Relaxed crystal structures

Ag2TeO4 (C2/c), relaxed in r2SCAN:
{"group": "C2/c", "cell": {"a": 8.994, "b": 9.294, "c": 13.72, "beta": 90.92}, "sites": [["Ag", "4e", 0, 0.0404, 0.25], ["Ag", "4e", 0, 0.7194, 0.25], ["Ag", "8f", 0.1335, 0.3522, 0.5679], ["Ag", "8f", 0.1774, 0.4399, 0.3252], ["Te", "4a", 0, 0, 0], ["Te", "8f", 0.2064, 0.2932, 0.1042], ["O", "8f", 0.0423, 0.1548, 0.0961], ["O", "8f", 0.0842, 0.4396, 0.1504], ["O", "8f", 0.1213, 0.0756, 0.8927], ["O", "8f", 0.1604, 0.1125, 0.5469], ["O", "8f", 0.1645, 0.3454, 0.9665], ["O", "8f", 0.2363, 0.2862, 0.7749]]}

AgPtO2 (P2/m), relaxed in r2SCAN:
{"group": "P2/m", "cell": {"a": 6.244, "b": 3.091, "c": 6.358, "beta": 117.71}, "sites": [["Ag", "1a", 0, 0, 0], ["Ag", "1c", 0, 0, 0.5], ["Pt", "1d", 0.5, 0, 0], ["Pt", "1h", 0.5, 0.5, 0.5], ["O", "2m", 0.2666, 0, 0.3667], ["O", "2n", 0.4119, 0.5, 0.769]]}

AgPtO2 (P2/m), relaxed in r2SCANh:
{"group": "P2/m", "cell": {"a": 6.24, "b": 3.079, "c": 6.338, "beta": 117.71}, "sites": [["Ag", "1a", 0, 0, 0], ["Ag", "1c", 0, 0, 0.5], ["Pt", "1d", 0.5, 0, 0], ["Pt", "1h", 0.5, 0.5, 0.5], ["O", "2m", 0.2683, 0, 0.3668], ["O", "2n", 0.4139, 0.5, 0.7689]]}

Ag3SiTe4 (I-42m), relaxed in r2SCAN:
{"group": "I-42m", "cell": {"a": 6.259, "c": 12.475}, "sites": [["Ag", "2a", 0, 0, 0], ["Ag", "4d", 0, 0.5, 0.25], ["Si", "2b", 0, 0, 0.5], ["Te", "8i", 0.233, 0.233, 0.3814]]}

La4AgTe3 (P2/c), relaxed in r2SCAN:
{"group": "P2/c", "cell": {"a": 7.981, "b": 9.133, "c": 7.837, "beta": 109.44}, "sites": [["Ag", "2e", 0, 0.1244, 0.25], ["La", "4g", 0.2451, 0.3708, 0.4971], ["La", "4g", 0.2425, 0.1212, 1.0008], ["Te", "2e", 0, 0.6245, 0.25], ["Te", "2f", 0.5, 0.3774, 0.25], ["Te", "2f", 0.5, 0.8742, 0.25]]}

Ag3BeTe4 (I-42m), relaxed in r2SCAN:
{"group": "I-42m", "cell": {"a": 6.091, "c": 12.328}, "sites": [["Ag", "2a", 0, 0, 0], ["Ag", "4d", 0, 0.5, 0.25], ["Be", "2b", 0, 0, 0.5], ["Te", "8i", 0.2281, 0.2281, 0.3865]]}

Ag3SnTe4 (I-42m), relaxed in r2SCAN:
{"group": "I-42m", "cell": {"a": 6.362, "c": 12.942}, "sites": [["Ag", "2a", 0, 0, 0], ["Ag", "4d", 0, 0.5, 0.25], ["Sn", "2b", 0, 0, 0.5], ["Te", "8i", 0.2516, 0.2516, 0.3734]]}
